Relaxed point defects in ZrSn3O8 (P-421m)

Each is one defect in a periodic cell, named by the atoms that it adds and removes. Nearby atoms may have rearranged, and its site needn't be the most stable one. Unless it was free, the lattice is the bulk crystal's, which may come from another functional.

One interstitial Sn atom (O128Sn49Zr16, charge +2), loosely relaxed in r2SCAN:
193
Lattice="9.5772 0 0 0 9.5772 0 0 0 25.7341" pbc="T T T"
O 8.159 0.896 0.71
Zr 0.028 2.399 0.745
O 6.234 3.844 0.682
O 3.342 5.734 0.682
Zr 9.547 7.179 0.745
O 1.417 8.682 0.71
Zr 4.805 2.34 0.768
Zr 4.77 7.239 0.768
O 3.31 0.892 0.898
O 1.477 3.871 0.875
O 8.099 5.707 0.875
O 6.265 8.687 0.899
Zr 7.304 0.078 2.379
O 8.535 3.235 2.402
O 3.94 3.39 2.408
Zr 7.055 4.694 2.356
Zr 2.521 4.885 2.356
O 5.636 6.189 2.408
O 1.041 6.343 2.401
Zr 2.272 9.501 2.379
O 0.848 1.436 2.494
O 5.865 1.574 2.486
O 3.711 8.004 2.486
O 8.727 8.141 2.493
O 3.392 0.957 3.9
O 6.184 8.622 3.901
Sn 4.773 2.466 4.023
Sn 0.009 2.602 3.995
O 1.472 3.965 3.999
O 8.104 5.614 3.999
Sn 9.567 6.976 3.995
Sn 4.804 7.112 4.023
O 6.217 3.869 4.124
O 3.359 5.709 4.124
O 8.265 0.826 4.299
O 1.311 8.751 4.298
Sn 0.002 0 5.72
Sn 2.863 0.161 5.658
O 5.52 1.421 5.662
O 1.107 1.656 5.653
O 3.791 3.271 5.673
O 8.652 3.364 5.66
Sn 2.406 4.772 5.675
Sn 7.171 4.807 5.676
O 0.924 6.215 5.659
O 5.787 6.308 5.673
O 8.469 7.925 5.654
O 4.055 8.155 5.663
Sn 6.718 9.417 5.659
O 8.22 0.824 7.099
O 1.357 8.753 7.099
Sn 4.802 2.472 7.336
O 6.253 3.878 7.267
O 1.456 3.957 7.316
O 8.121 5.623 7.317
O 3.325 5.7 7.267
Sn 4.775 7.106 7.336
O 3.389 0.967 7.396
Sn 9.546 2.603 7.364
Sn 0.031 6.976 7.364
O 6.188 8.612 7.395
O 0.89 1.485 8.848
O 8.687 8.094 8.849
Sn 2.348 0.01 8.917
O 5.812 1.509 8.864
O 3.882 3.343 8.92
Sn 2.448 4.798 8.948
Sn 7.13 4.781 8.949
O 5.694 6.235 8.92
O 3.766 8.07 8.864
Sn 7.229 9.568 8.917
O 8.574 3.318 8.957
O 1.003 6.26 8.956
O 3.329 0.924 10.475
O 8.15 0.901 10.496
Sn 0.01 2.387 10.535
Sn 4.807 2.368 10.519
O 1.469 3.85 10.487
O 6.233 3.858 10.525
O 3.344 5.721 10.524
O 8.108 5.728 10.487
Sn 4.771 7.211 10.518
Sn 9.567 7.191 10.535
O 1.427 8.677 10.496
O 6.248 8.655 10.476
Sn 2.398 0.01 12.108
O 5.726 1.449 12.093
O 0.945 1.47 12.102
O 3.849 3.305 12.086
O 8.643 3.329 12.093
Sn 2.394 4.777 12.112
Sn 7.183 4.801 12.112
O 0.935 6.25 12.093
O 5.728 6.273 12.086
O 3.852 8.129 12.093
O 8.632 8.108 12.102
Sn 7.179 9.568 12.108
O 3.331 0.933 13.688
O 8.116 0.93 13.681
Sn 4.789 2.397 13.689
Sn 9.572 2.397 13.695
O 1.459 3.858 13.69
O 6.248 3.862 13.683
O 3.33 5.717 13.683
O 8.119 5.721 13.69
Sn 0.006 7.181 13.695
Sn 4.789 7.181 13.689
O 1.462 8.648 13.681
O 6.247 8.646 13.688
Sn 2.393 -0.001 15.276
Sn 7.184 0.002 15.276
O 0.931 1.462 15.274
O 5.725 1.467 15.273
O 3.858 3.329 15.274
O 8.64 3.326 15.277
Sn 2.397 4.79 15.279
Sn 7.181 4.789 15.279
O 5.72 6.25 15.274
O 0.938 6.253 15.277
O 3.853 8.111 15.273
O 8.647 8.117 15.274
O 3.328 0.932 16.863
O 8.115 0.932 16.866
Sn -0.001 2.394 16.858
Sn 4.789 2.395 16.858
O 1.462 3.857 16.865
O 6.25 3.858 16.868
O 3.328 5.72 16.868
O 8.116 5.722 16.865
Sn 0.001 7.184 16.858
Sn 4.788 7.183 16.858
O 1.463 8.646 16.866
O 6.249 8.647 16.863
Sn 2.397 0.002 18.444
Sn 2.393 4.786 18.445
Sn 7.185 4.792 18.445
Sn 7.18 9.576 18.444
O 0.936 1.463 18.451
O 5.72 1.46 18.453
O 3.853 3.323 18.453
O 8.646 3.329 18.453
O 0.932 6.249 18.453
O 5.724 6.255 18.453
O 3.857 8.118 18.453
O 8.642 8.115 18.451
O 3.33 0.936 20.048
O 8.121 0.934 20.042
Sn 0.002 2.393 20.022
Sn 4.789 2.392 20.026
O 1.46 3.851 20.048
O 6.243 3.856 20.041
O 3.334 5.723 20.041
O 8.117 5.727 20.047
Sn 4.788 7.186 20.026
Sn 9.575 7.185 20.023
O 1.456 8.645 20.042
O 6.247 8.642 20.048
Sn 7.19 0.004 21.612
O 0.921 1.444 21.639
O 5.746 1.473 21.638
O 3.864 3.346 21.636
O 8.616 3.32 21.626
Sn 2.404 4.792 21.609
Sn 7.173 4.786 21.609
O 5.712 6.233 21.636
O 0.961 6.258 21.627
O 3.83 8.106 21.638
O 8.656 8.135 21.639
Sn 2.387 9.575 21.611
O 3.328 0.937 23.2
Zr 4.804 2.413 23.231
Zr 9.545 2.395 23.221
O 1.453 3.864 23.199
O 8.123 5.715 23.199
Zr 0.032 7.183 23.221
Zr 4.772 7.166 23.231
O 6.248 8.641 23.2
O 8.095 0.913 23.278
O 6.262 3.888 23.277
O 3.314 5.69 23.277
O 1.481 8.666 23.278
Zr 2.443 0.068 24.846
Zr 7.132 9.511 24.846
O 5.67 1.399 24.894
O 0.989 1.538 24.884
O 3.806 3.24 24.923
O 8.691 3.371 24.909
Zr 2.344 4.718 24.855
Zr 7.232 4.861 24.855
O 0.885 6.207 24.909
O 5.77 6.338 24.923
O 8.587 8.041 24.884
O 3.905 8.18 24.894

One interstitial Sn atom (O128Sn49Zr16, charge +3, atomic moments summing to 0.9 μB), loosely relaxed in r2SCAN:
193
Lattice="9.5772 0 0 0 9.5772 0 0 0 25.7341" pbc="T T T"
O 8.159 0.893 0.721
Zr 0.024 2.402 0.749
O 6.237 3.843 0.695
O 3.339 5.736 0.695
Zr 9.552 7.176 0.749
O 1.417 8.686 0.721
Zr 4.807 2.34 0.771
Zr 4.769 7.239 0.771
O 3.306 0.895 0.91
O 1.477 3.87 0.889
O 8.1 5.708 0.889
O 6.27 8.684 0.91
Zr 7.302 0.073 2.381
O 8.531 3.232 2.424
O 3.939 3.386 2.425
Zr 7.053 4.698 2.362
Zr 2.523 4.881 2.362
O 5.637 6.193 2.425
O 1.045 6.346 2.424
Zr 2.274 9.506 2.38
O 0.838 1.433 2.526
O 5.861 1.565 2.506
O 3.716 8.014 2.507
O 8.738 8.145 2.525
O 3.385 0.959 3.93
O 6.191 8.62 3.931
Sn 4.774 2.465 4.032
Sn 0.008 2.606 4.008
O 1.469 3.965 4.022
O 8.108 5.613 4.022
Sn 9.568 6.973 4.007
Sn 4.803 7.113 4.032
O 6.219 3.867 4.138
O 3.358 5.712 4.138
O 8.255 0.819 4.327
O 1.322 8.76 4.327
Sn 0.001 0.001 5.725
Sn 2.853 0.148 5.664
O 5.527 1.424 5.676
O 1.104 1.651 5.676
O 3.792 3.267 5.685
O 8.653 3.354 5.675
Sn 2.411 4.775 5.682
Sn 7.166 4.804 5.682
O 0.923 6.225 5.674
O 5.784 6.311 5.685
O 8.473 7.928 5.676
O 4.048 8.153 5.676
Sn 6.726 9.431 5.664
O 8.223 0.822 7.102
O 1.354 8.756 7.102
Sn 4.8 2.472 7.338
O 6.25 3.878 7.271
O 1.454 3.961 7.315
O 8.122 5.619 7.315
O 3.327 5.7 7.27
Sn 4.777 7.107 7.338
O 3.381 0.961 7.388
Sn 9.554 2.604 7.365
Sn 0.023 6.975 7.366
O 6.196 8.618 7.388
O 0.89 1.485 8.837
O 8.687 8.093 8.837
Sn 2.35 0.012 8.917
O 5.808 1.504 8.854
O 3.879 3.338 8.914
O 8.572 3.312 8.945
Sn 2.448 4.798 8.947
Sn 7.128 4.781 8.947
O 5.698 6.241 8.914
O 1.005 6.266 8.945
O 3.768 8.075 8.854
Sn 7.227 9.567 8.917
O 3.328 0.925 10.464
O 8.151 0.9 10.481
Sn 0.008 2.388 10.53
Sn 4.807 2.368 10.515
O 1.466 3.852 10.475
O 6.233 3.857 10.514
O 3.344 5.721 10.514
O 8.111 5.727 10.475
Sn 4.77 7.21 10.515
Sn 9.569 7.19 10.531
O 1.426 8.678 10.481
O 6.249 8.653 10.464
Sn 2.398 0.011 12.101
O 5.726 1.448 12.081
O 0.945 1.469 12.087
O 3.849 3.304 12.074
O 8.641 3.328 12.08
Sn 2.394 4.777 12.106
Sn 7.183 4.801 12.106
O 0.936 6.251 12.081
O 5.729 6.274 12.074
O 3.851 8.13 12.081
O 8.633 8.109 12.087
Sn 7.18 9.568 12.101
O 3.33 0.933 13.676
O 8.117 0.93 13.668
Sn 4.789 2.397 13.683
Sn 9.572 2.397 13.688
O 1.458 3.857 13.679
O 6.247 3.862 13.672
O 3.33 5.717 13.672
O 8.12 5.721 13.679
Sn 0.006 7.181 13.688
Sn 4.788 7.181 13.683
O 1.461 8.648 13.668
O 6.247 8.645 13.677
Sn 2.393 -0.001 15.269
Sn 7.184 0.002 15.269
O 0.93 1.461 15.264
O 5.725 1.467 15.263
O 3.857 3.329 15.265
O 8.639 3.325 15.267
Sn 2.397 4.79 15.272
Sn 7.18 4.788 15.272
O 5.72 6.25 15.265
O 0.938 6.253 15.267
O 3.852 8.111 15.263
O 8.647 8.117 15.264
O 3.328 0.932 16.855
O 8.115 0.932 16.858
Sn -0.001 2.394 16.851
Sn 4.789 2.395 16.85
O 1.461 3.857 16.857
O 6.249 3.859 16.861
O 3.328 5.72 16.861
O 8.116 5.722 16.857
Sn 0.001 7.184 16.851
Sn 4.788 7.183 16.85
O 1.462 8.646 16.859
O 6.249 8.646 16.855
Sn 2.397 0.003 18.437
O 0.936 1.464 18.446
O 5.72 1.46 18.447
O 3.853 3.323 18.448
O 8.646 3.329 18.447
Sn 2.393 4.786 18.439
Sn 7.185 4.792 18.439
O 0.932 6.249 18.448
O 5.724 6.255 18.448
O 3.857 8.118 18.447
O 8.641 8.115 18.446
Sn 7.18 9.575 18.437
O 3.331 0.936 20.045
O 8.12 0.934 20.038
Sn 0.002 2.393 20.017
Sn 4.79 2.392 20.02
O 1.459 3.852 20.046
O 6.244 3.855 20.038
O 3.333 5.723 20.038
O 8.118 5.727 20.045
Sn 4.787 7.186 20.02
Sn 9.575 7.185 20.017
O 1.457 8.644 20.039
O 6.246 8.643 20.046
Sn 7.19 0.004 21.606
O 0.921 1.444 21.639
O 5.747 1.473 21.639
O 3.865 3.346 21.636
O 8.616 3.32 21.628
Sn 2.404 4.792 21.605
Sn 7.173 4.786 21.605
O 5.712 6.232 21.635
O 0.961 6.259 21.628
O 3.83 8.105 21.639
O 8.656 8.135 21.639
Sn 2.387 9.575 21.606
O 3.326 0.939 23.202
Zr 4.804 2.415 23.225
Zr 9.547 2.394 23.215
O 1.455 3.864 23.203
O 8.122 5.715 23.203
Zr 0.029 7.185 23.215
Zr 4.773 7.164 23.225
O 6.251 8.64 23.202
O 8.096 0.911 23.281
O 6.263 3.89 23.282
O 3.314 5.688 23.282
O 1.481 8.668 23.281
Zr 2.442 0.068 24.841
Zr 7.134 9.51 24.841
O 5.668 1.397 24.902
O 0.987 1.54 24.895
O 3.809 3.239 24.932
O 8.693 3.37 24.918
Zr 2.345 4.717 24.854
Zr 7.232 4.862 24.854
O 0.884 6.208 24.918
O 5.768 6.339 24.933
O 8.59 8.038 24.895
O 3.908 8.181 24.902

O in place of one Zr atom (O129Sn48Zr15, charge -2), loosely relaxed in r2SCAN:
192
Lattice="9.5772 0 0 0 9.5772 0 0 0 25.7341" pbc="T T T"
O 3.336 0.916 0.74
O 1.48 3.976 0.732
O 6.354 8.786 0.717
Zr 4.825 2.341 0.819
O 8.148 5.666 0.785
Zr 0.059 7.137 0.824
Zr 4.75 7.323 0.764
O 6.205 3.893 0.864
O 3.364 5.792 0.887
O 1.53 8.577 0.879
O 8.016 1.189 1.092
O 8.762 2.455 1.239
Zr 2.403 0.097 2.437
Zr 2.303 4.653 2.368
Zr 7.132 4.889 2.397
O 5.654 1.404 2.529
O 8.428 3.095 2.51
O 3.838 3.252 2.483
O 0.905 6.218 2.504
O 5.784 6.375 2.468
O 8.617 8.054 2.481
O 3.976 8.2 2.508
Zr 7.071 9.447 2.523
O 1.069 1.436 2.705
O 8.111 0.859 4.117
Sn 0.017 2.295 4.103
Sn 4.79 2.389 4.104
O 1.397 3.852 4.122
O 6.225 3.873 4.071
O 3.332 5.686 4.067
O 8.168 5.657 4.089
Sn 0.025 7.17 4.087
Sn 4.735 7.152 4.091
O 1.509 8.575 4.104
O 3.403 0.89 4.179
O 6.224 8.599 4.194
O 0.933 1.414 5.747
O 5.763 1.483 5.72
O 3.854 3.32 5.707
O 8.621 3.263 5.686
Sn 2.394 4.783 5.659
Sn 7.188 4.756 5.667
O 0.941 6.24 5.71
O 5.729 6.224 5.691
O 3.843 8.066 5.727
O 8.648 8.088 5.703
Sn 2.4 9.541 5.686
Sn 7.196 9.569 5.721
O 3.34 0.906 7.302
O 8.129 0.91 7.326
Sn 0.007 2.384 7.288
Sn 4.789 2.381 7.284
O 6.253 3.85 7.297
O 1.461 3.851 7.287
O 3.335 5.693 7.292
O 8.123 5.69 7.284
Sn 0.004 7.164 7.282
Sn 4.803 7.152 7.282
O 1.467 8.626 7.311
O 6.256 8.63 7.314
O 0.944 1.459 8.898
O 5.726 1.456 8.895
O 3.859 3.309 8.89
O 8.652 3.312 8.892
Sn 2.396 4.775 8.869
Sn 7.19 4.776 8.874
O 0.932 6.237 8.891
O 5.731 6.24 8.894
O 3.866 8.094 8.889
O 8.644 8.091 8.892
Sn 2.404 9.564 8.879
Sn 7.185 9.563 8.894
O 3.333 0.917 10.483
O 8.121 0.919 10.487
Sn 0.007 2.385 10.478
Sn 4.793 2.386 10.476
O 1.468 3.852 10.48
O 6.258 3.851 10.48
O 3.329 5.706 10.476
O 8.119 5.707 10.479
Sn 0.005 7.173 10.475
Sn 4.79 7.172 10.475
O 1.469 8.638 10.483
O 6.254 8.638 10.491
O 0.936 1.46 12.077
O 5.725 1.461 12.074
O 3.862 3.319 12.071
O 8.651 3.318 12.072
Sn 2.399 4.784 12.069
Sn 7.187 4.782 12.069
O 0.935 6.248 12.073
O 5.721 6.246 12.073
O 3.859 8.104 12.072
O 8.651 8.106 12.072
Sn 2.398 9.571 12.071
Sn 7.188 9.573 12.075
O 3.329 0.926 13.663
O 8.117 0.928 13.665
Sn 0.004 2.394 13.671
Sn 4.792 2.393 13.667
O 1.468 3.859 13.664
O 6.257 3.857 13.664
O 3.327 5.715 13.663
O 8.116 5.715 13.661
Sn 0.004 7.18 13.667
Sn 4.791 7.18 13.667
O 1.467 8.646 13.665
O 6.255 8.646 13.665
Sn 2.397 0.002 15.265
Sn 7.184 0.001 15.263
O 0.935 1.469 15.257
O 5.72 1.466 15.255
O 3.86 3.325 15.252
O 8.652 3.328 15.256
Sn 2.396 4.79 15.267
Sn 7.186 4.79 15.264
O 0.932 6.254 15.255
O 5.722 6.255 15.254
O 3.861 8.114 15.254
O 8.648 8.113 15.251
O 3.323 0.937 16.846
O 8.119 0.936 16.837
O 6.251 3.866 16.844
O 3.327 5.721 16.847
O 8.112 5.725 16.845
O 1.462 8.654 16.844
O 6.257 8.653 16.847
Sn 0.004 2.401 16.866
Sn 4.787 2.401 16.858
O 1.468 3.864 16.85
Sn -0.001 7.188 16.858
Sn 4.792 7.187 16.86
Sn 7.194 0.017 18.45
O 0.927 1.472 18.446
O 5.724 1.479 18.432
O 3.86 3.337 18.436
O 8.644 3.332 18.437
O 0.936 6.261 18.432
O 5.716 6.262 18.439
O 3.854 8.122 18.429
O 8.654 8.124 18.436
Sn 2.388 0.007 18.457
Sn 2.396 4.796 18.465
Sn 7.179 4.795 18.457
O 3.341 0.935 20.019
O 8.099 0.951 20.025
Sn 4.789 2.405 20.05
O 1.459 3.888 20.041
O 6.241 3.872 20.034
O 8.123 5.728 20.02
O 3.322 5.753 20.04
O 1.484 8.631 20.035
O 6.235 8.669 20.009
Sn 9.569 2.413 20.072
Sn 0.009 7.183 20.051
Sn 4.78 7.208 20.053
Sn 2.409 0.022 21.648
O 0.962 1.474 21.597
O 5.698 1.464 21.641
O 3.817 3.331 21.6
O 8.648 3.366 21.626
Sn 7.195 4.804 21.648
O 0.905 6.239 21.649
O 5.779 6.318 21.601
O 8.616 8.12 21.591
O 3.913 8.189 21.645
Sn 7.146 9.574 21.63
Sn 2.4 4.828 21.667
O 8.16 0.915 23.104
O 6.1 3.996 23.184
O 3.38 5.753 23.218
O 1.497 8.599 23.181
O 3.259 0.985 23.28
Zr 4.746 2.438 23.287
O 1.54 3.884 23.284
O 8.056 5.781 23.264
Zr 4.875 7.211 23.311
Zr 9.523 7.241 23.287
O 6.347 8.715 23.348
Zr 0.081 2.424 23.36
O 8.353 3.225 24.574
O 0.684 1.196 24.801
Zr 2.247 0.026 24.909
Zr 7.448 0.276 24.883
O 5.798 1.546 24.875
Zr 7.169 4.718 24.896
O 0.94 6.308 24.868
O 3.833 8.129 24.868
O 3.898 3.342 24.958
Zr 2.435 4.841 24.97
O 5.704 6.291 24.967
O 8.719 8.206 24.982

O in place of one Zr atom (O129Sn48Zr15, charge -1, atomic moments summing to 0.9 μB), loosely relaxed in r2SCAN:
192
Lattice="9.5772 0 0 0 9.5772 0 0 0 25.7341" pbc="T T T"
O 3.325 0.922 0.77
Zr 4.787 2.371 0.819
O 1.477 3.958 0.757
O 8.135 5.684 0.806
Zr 0.04 7.161 0.822
Zr 4.733 7.303 0.755
O 6.357 8.782 0.763
O 6.213 3.891 0.854
O 3.365 5.775 0.87
O 1.513 8.599 0.861
O 8.099 1.247 1.08
O 8.866 2.346 1.258
Zr 2.381 0.074 2.44
O 8.485 3.048 2.389
Zr 2.299 4.674 2.38
Zr 7.094 4.904 2.398
O 5.679 1.425 2.51
O 3.846 3.276 2.491
O 0.909 6.243 2.494
O 5.772 6.37 2.483
O 8.623 8.098 2.488
O 3.963 8.194 2.508
O 1.008 1.447 2.644
Zr 7.032 9.432 2.569
O 8.101 0.886 4.119
Sn 0.043 2.277 4.143
Sn 4.791 2.391 4.102
O 1.386 3.844 4.115
O 6.262 3.844 4.062
O 3.318 5.691 4.077
O 8.171 5.657 4.073
Sn 4.715 7.15 4.103
Sn 0.019 7.176 4.089
O 1.491 8.601 4.111
O 3.369 0.916 4.157
O 6.211 8.596 4.206
Sn 7.195 0.001 5.741
O 5.747 1.472 5.713
O 3.857 3.327 5.698
O 8.635 3.267 5.676
Sn 2.388 4.784 5.668
Sn 7.194 4.764 5.667
O 0.934 6.244 5.703
O 5.724 6.223 5.683
O 3.849 8.08 5.726
O 8.641 8.098 5.698
Sn 2.41 9.546 5.697
O 0.943 1.416 5.762
O 3.339 0.914 7.302
O 8.126 0.922 7.328
Sn 0.007 2.393 7.306
Sn 4.787 2.389 7.287
O 6.26 3.849 7.286
O 1.461 3.854 7.286
O 3.33 5.7 7.288
O 8.123 5.695 7.277
Sn 0.002 7.172 7.285
Sn 4.801 7.154 7.289
O 1.469 8.63 7.307
O 6.256 8.633 7.315
O 0.939 1.462 8.901
O 5.724 1.461 8.891
O 3.859 3.319 8.886
O 8.651 3.32 8.894
Sn 2.395 4.784 8.876
Sn 7.187 4.782 8.876
O 0.928 6.241 8.887
O 5.727 6.241 8.891
O 3.865 8.099 8.886
O 8.643 8.1 8.888
Sn 2.401 9.569 8.885
Sn 7.182 9.57 8.903
O 3.331 0.923 10.483
O 8.118 0.926 10.49
Sn 0.006 2.392 10.488
Sn 4.791 2.392 10.478
O 1.468 3.856 10.48
O 6.257 3.854 10.477
O 3.326 5.713 10.477
O 8.115 5.713 10.477
Sn 0.002 7.178 10.477
Sn 4.787 7.177 10.479
O 1.467 8.641 10.482
O 6.253 8.64 10.492
O 0.935 1.463 12.08
O 5.722 1.463 12.074
O 3.861 3.323 12.071
O 8.651 3.324 12.077
Sn 2.396 4.788 12.072
Sn 7.184 4.787 12.071
O 5.72 6.249 12.073
O 0.932 6.25 12.072
O 3.858 8.108 12.074
O 8.649 8.111 12.072
Sn 2.396 9.575 12.075
Sn 7.185 9.576 12.079
O 3.328 0.929 13.666
O 8.118 0.931 13.666
Sn 0.003 2.396 13.675
Sn 4.79 2.395 13.668
O 1.468 3.859 13.667
O 6.256 3.858 13.665
O 3.327 5.717 13.666
O 8.116 5.718 13.663
Sn 0.002 7.182 13.668
Sn 4.789 7.181 13.67
O 1.466 8.647 13.668
O 6.253 8.646 13.667
Sn 2.396 0.002 15.266
Sn 7.185 0.001 15.26
O 0.936 1.469 15.263
O 5.722 1.467 15.256
O 3.86 3.327 15.256
O 8.652 3.328 15.262
Sn 2.396 4.79 15.267
Sn 7.186 4.79 15.264
O 0.934 6.254 15.257
O 5.722 6.254 15.257
O 3.86 8.115 15.258
O 8.649 8.115 15.255
O 8.12 0.936 16.838
O 6.254 3.862 16.848
O 8.115 5.723 16.848
O 1.464 8.651 16.849
O 6.255 8.651 16.845
O 3.327 0.934 16.85
Sn 0.006 2.4 16.868
Sn 4.79 2.398 16.855
O 1.469 3.863 16.854
O 3.327 5.722 16.851
Sn 0.003 7.185 16.855
Sn 4.791 7.185 16.857
Sn 7.192 0.01 18.435
O 5.726 1.473 18.435
O 3.862 3.334 18.439
O 8.651 3.331 18.446
O 0.938 6.258 18.437
O 5.721 6.256 18.44
O 3.857 8.119 18.436
O 8.654 8.122 18.436
Sn 2.392 0.005 18.454
O 0.933 1.471 18.45
Sn 2.399 4.794 18.46
Sn 7.185 4.79 18.453
O 3.34 0.938 20.025
O 8.113 0.944 20.013
Sn 4.791 2.401 20.042
O 1.468 3.876 20.043
O 6.239 3.87 20.035
O 3.332 5.739 20.044
O 8.12 5.734 20.023
Sn 0.008 7.185 20.041
Sn 4.788 7.194 20.044
O 1.478 8.635 20.038
O 6.245 8.655 20.006
Sn 0.003 2.407 20.071
Sn 2.404 0.022 21.641
O 0.956 1.47 21.618
O 5.714 1.456 21.631
O 3.833 3.328 21.617
O 8.642 3.361 21.625
Sn 7.197 4.8 21.636
O 0.923 6.239 21.637
O 5.77 6.299 21.615
O 8.626 8.12 21.608
O 3.899 8.172 21.634
Sn 7.17 9.576 21.593
Sn 2.403 4.808 21.655
O 8.131 0.927 23.118
O 6.146 3.963 23.198
O 3.356 5.745 23.222
O 1.511 8.598 23.197
O 3.3 0.96 23.269
Zr 4.772 2.42 23.272
O 1.513 3.893 23.28
O 8.086 5.759 23.26
Zr 4.817 7.185 23.288
Zr 9.569 7.209 23.269
O 6.32 8.706 23.305
Zr 0.047 2.437 23.362
O 8.392 3.233 24.691
Zr 7.326 0.146 24.792
O 0.752 1.254 24.786
Zr 2.269 0.051 24.899
O 5.794 1.53 24.913
O 3.89 3.331 24.934
Zr 7.184 4.74 24.885
O 0.936 6.3 24.896
O 3.851 8.137 24.88
Zr 2.405 4.807 24.97
O 5.709 6.307 24.951
O 8.71 8.198 24.955

O in place of one Sn atom (O129Sn47Zr16, charge -2), loosely relaxed in r2SCAN:
192
Lattice="9.5772 0 0 0 9.5772 0 0 0 25.7341" pbc="T T T"
O 3.433 0.812 0.775
O 8.039 0.947 0.762
Zr 4.845 2.319 0.829
O 6.235 3.842 0.786
O 1.458 3.869 0.777
O 3.292 5.68 0.823
O 8.082 5.738 0.778
Zr 0.034 7.118 0.835
Zr 4.78 7.208 0.844
O 1.567 8.491 0.768
O 6.236 8.637 0.824
Zr 9.523 2.41 0.91
O 0.983 1.283 2.088
O 8.632 3.39 2.334
Zr 2.37 0 2.434
Zr 2.399 4.728 2.403
O 5.673 6.201 2.438
O 8.713 8.098 2.447
Zr 7.311 0.084 2.536
O 5.742 1.485 2.508
O 3.843 3.257 2.453
Zr 7.236 4.73 2.477
O 0.899 6.167 2.536
O 3.819 8.021 2.494
O 8.111 0.83 4.129
O 3.378 0.912 4.077
Sn 4.797 2.404 4.101
O 6.189 3.891 4.105
O 3.289 5.656 4.101
O 8.068 5.791 4.102
Sn 4.804 7.123 4.061
Sn 9.563 7.19 4.102
O 6.217 8.587 4.083
O 1.447 8.652 4.125
O 1.614 3.626 4.229
O 0.876 2.345 4.424
Sn 7.177 0.003 5.663
O 5.704 1.462 5.715
O 1.193 1.737 5.692
O 3.871 3.34 5.728
Sn 7.178 4.798 5.7
O 0.94 6.245 5.705
O 5.69 6.228 5.71
O 3.85 8.066 5.684
O 8.635 8.099 5.712
Sn 2.468 9.558 5.655
O 8.566 3.436 5.802
Sn 2.422 4.81 5.756
Sn 9.477 2.515 7.239
O 1.428 8.719 7.25
O 3.347 0.924 7.286
O 8.139 0.929 7.284
Sn 4.798 2.412 7.294
O 1.451 3.917 7.341
O 6.189 3.917 7.346
O 3.337 5.747 7.339
O 8.061 5.803 7.341
Sn 4.802 7.204 7.287
Sn 9.569 7.198 7.282
O 6.249 8.67 7.295
O 0.905 1.524 8.837
Sn 2.359 0.047 8.856
Sn 7.196 0.028 8.866
O 5.724 1.484 8.9
O 3.832 3.324 8.904
O 8.61 3.369 8.928
Sn 2.39 4.812 8.908
Sn 7.156 4.832 8.894
O 0.942 6.301 8.897
O 5.701 6.298 8.914
O 3.827 8.144 8.882
O 8.657 8.15 8.896
O 8.112 0.948 10.485
O 3.305 0.956 10.474
Sn 4.779 2.413 10.477
Sn 9.571 2.415 10.458
O 1.449 3.886 10.5
O 6.224 3.893 10.498
O 3.318 5.744 10.502
O 8.099 5.755 10.498
Sn 4.766 7.23 10.474
Sn 9.567 7.212 10.476
O 1.444 8.689 10.473
O 6.246 8.678 10.476
Sn 2.38 0.026 12.062
Sn 7.174 0.019 12.065
O 0.92 1.49 12.068
O 5.707 1.48 12.075
O 3.843 3.338 12.082
O 8.634 3.343 12.072
Sn 2.385 4.808 12.08
Sn 7.17 4.812 12.072
O 0.926 6.28 12.075
O 5.706 6.285 12.073
O 3.843 8.142 12.08
O 8.639 8.136 12.08
O 3.313 0.946 13.665
O 8.101 0.946 13.665
Sn 4.779 2.408 13.666
Sn 9.563 2.412 13.659
O 1.451 3.877 13.671
O 6.241 3.876 13.668
O 3.315 5.735 13.673
O 8.104 5.734 13.67
Sn 4.78 7.2 13.665
Sn 9.568 7.199 13.666
O 1.454 8.665 13.662
O 6.243 8.665 13.665
Sn 2.384 0.011 15.258
Sn 7.175 0.011 15.26
O 0.918 1.475 15.251
O 5.709 1.474 15.256
O 3.849 3.334 15.259
O 8.637 3.333 15.258
Sn 2.385 4.798 15.265
Sn 7.174 4.798 15.264
O 0.922 6.265 15.257
O 5.71 6.264 15.256
O 3.85 8.124 15.257
O 8.639 8.123 15.258
O 3.314 0.936 16.846
O 8.105 0.933 16.848
O 1.457 3.862 16.847
O 6.243 3.865 16.848
O 3.317 5.723 16.849
O 8.104 5.724 16.85
O 1.456 8.654 16.845
O 6.247 8.651 16.846
Sn 4.78 2.399 16.856
Sn 9.569 2.397 16.856
Sn 4.782 7.188 16.856
Sn 9.568 7.189 16.857
O 0.921 1.462 18.437
O 5.712 1.461 18.433
O 3.85 3.322 18.44
O 8.638 3.323 18.437
O 0.923 6.251 18.434
O 5.712 6.253 18.436
O 3.851 8.114 18.436
O 8.641 8.113 18.441
Sn 2.386 0 18.452
Sn 2.388 4.787 18.452
Sn 7.176 4.788 18.454
Sn 7.176 9.575 18.454
O 3.328 0.92 20.029
O 8.104 0.93 20.032
Sn 4.786 2.383 20.048
O 6.245 3.845 20.027
O 1.448 3.852 20.023
O 3.315 5.72 20.028
O 8.113 5.714 20.03
Sn 4.78 7.18 20.049
Sn 9.574 7.173 20.049
O 1.461 8.63 20.027
O 6.24 8.643 20.031
Sn 9.567 2.389 20.054
O 0.936 1.437 21.607
O 5.724 1.447 21.627
O 3.836 3.318 21.608
O 8.629 3.323 21.626
Sn 2.382 4.775 21.634
Sn 7.178 4.775 21.643
O 0.927 6.227 21.628
O 5.721 6.226 21.603
O 3.843 8.105 21.626
O 8.636 8.115 21.613
Sn 2.391 9.561 21.643
Sn 7.177 9.569 21.648
O 3.325 0.9 23.231
O 8.111 0.881 23.244
O 1.484 3.826 23.224
O 6.223 3.869 23.229
O 3.329 5.672 23.227
O 8.072 5.733 23.232
O 1.465 8.625 23.228
O 6.269 8.609 23.23
Zr 9.574 2.35 23.309
Zr 4.765 2.391 23.285
Zr 4.795 7.146 23.292
Zr 9.556 7.179 23.29
O 8.639 3.329 24.843
O 0.943 1.437 24.866
O 5.725 1.447 24.862
O 3.854 3.277 24.931
Zr 2.394 4.75 24.896
Zr 7.174 4.764 24.925
O 0.914 6.204 24.869
O 5.692 6.231 24.918
O 3.86 8.074 24.869
O 8.678 8.097 24.938
Zr 7.161 9.52 24.945
Zr 2.375 9.562 24.922
